Relaxed structures: P-43m Cu3TaTe4(110) on F-43m AlSb(110)

1 cell of Cu3TaTe4(110) on 2 of AlSb(110), with [001] along [001]; the film is strained by +4.4% and +4.4% in the plane and −2.8% along its normal. The learned potential PET-MAD placed the film on the substrate, for up to three pairs of terminations. DFT then relaxed up to 6 Å on each side of the interface, with the rest of the substrate held and the rest of the film rigid, and the same atoms of each slab alone.

The strained slab of P-43m Cu3TaTe4(110) alone (18 Cu, 6 Ta and 24 Te atoms), relaxed in r2SCAN+rVV10:
48
Lattice="0 6.1652 0 -8.7189 0 0 0 0 38.4" pbc="T T F"
Te -4.548 4.631 6.93
Cu -2.607 6.098 7.354
Te -6.683 1.63 8.98
Ta -4.577 0.088 9.058
Te -2.37 1.684 9.094
Cu -4.557 3.151 9.09
Te -0.202 4.703 10.973
Cu -2.396 0.01 11.086
Cu -6.75 0.068 11.059
Te -4.585 4.701 11.204
Ta -0.211 0.103 13.11
Te -2.374 1.647 13.111
Te -6.772 1.654 13.113
Cu -0.219 3.155 13.112
Te -4.575 4.691 15.043
Cu -6.755 0.013 15.14
Cu -2.389 0.018 15.141
Te -0.219 4.688 15.238
Ta -4.571 0.103 17.169
Te -6.733 1.647 17.169
Te -2.413 1.654 17.172
Cu -4.579 3.155 17.171
Te -0.215 4.691 19.102
Cu -6.749 0.018 19.2
Cu -2.395 0.013 19.199
Te -4.579 4.688 19.297
Ta -0.211 0.103 21.228
Te -2.374 1.647 21.228
Te -6.772 1.654 21.23
Cu -0.219 3.155 21.23
Te -4.575 4.691 23.16
Cu -6.755 0.013 23.258
Cu -2.389 0.018 23.258
Te -0.219 4.688 23.355
Ta -4.571 0.103 25.287
Te -6.733 1.647 25.287
Te -2.413 1.654 25.289
Cu -4.579 3.155 25.288
Te -0.225 4.698 27.184
Cu -2.404 0.042 27.326
Cu -6.746 6.157 27.296
Te -4.567 4.697 27.423
Ta -0.221 0.092 29.328
Te -6.725 1.683 29.291
Cu -0.196 3.152 29.306
Te -2.327 1.638 29.384
Cu -6.943 6.093 31.031
Te -0.172 4.638 31.469
